Relaxed structures: WTeS on GeS

In the stack, the two sheets are strained by up to about 3% to share a cell.

The stack (Ge8S15Te7W7), relaxed in r2SCAN+rVV10:
37
Lattice="5.8012 0 0 2.855 11.4694 0 0 0 23.2011" pbc="T T F"
Ge 5.333 2.639 7.013
Ge 1.694 5.509 7.01
Ge 3.863 8.375 7.012
Ge 6.029 11.237 7.001
S 5.532 0.236 7.302
S 1.889 3.101 7.275
S 4.053 5.97 7.279
S 6.22 8.83 7.301
S 2.649 0.214 9.294
S 4.794 3.103 9.318
S 6.957 5.953 9.319
S 3.33 8.83 9.32
Ge 2.431 2.625 9.571
Ge 4.585 5.518 9.588
Ge 6.772 8.369 9.608
Ge 3.135 11.243 9.604
S 2.235 0.171 12.819
S 5.136 1.804 12.812
S 2.229 3.454 12.829
S 5.124 5.078 12.825
S 2.216 6.728 12.81
S 5.102 8.36 12.814
S 8 9.999 12.817
W 0.312 0.171 14.308
W 3.213 1.811 14.307
W 6.103 3.443 14.31
W 3.198 5.092 14.309
W 6.093 6.726 14.303
W 3.18 8.363 14.306
W 6.074 10.001 14.303
Te 2.241 0.17 16.216
Te 5.135 1.807 16.221
Te 2.23 3.447 16.219
Te 5.124 5.086 16.218
Te 2.214 6.725 16.219
Te 5.109 8.362 16.215
Te 8.001 10 16.217
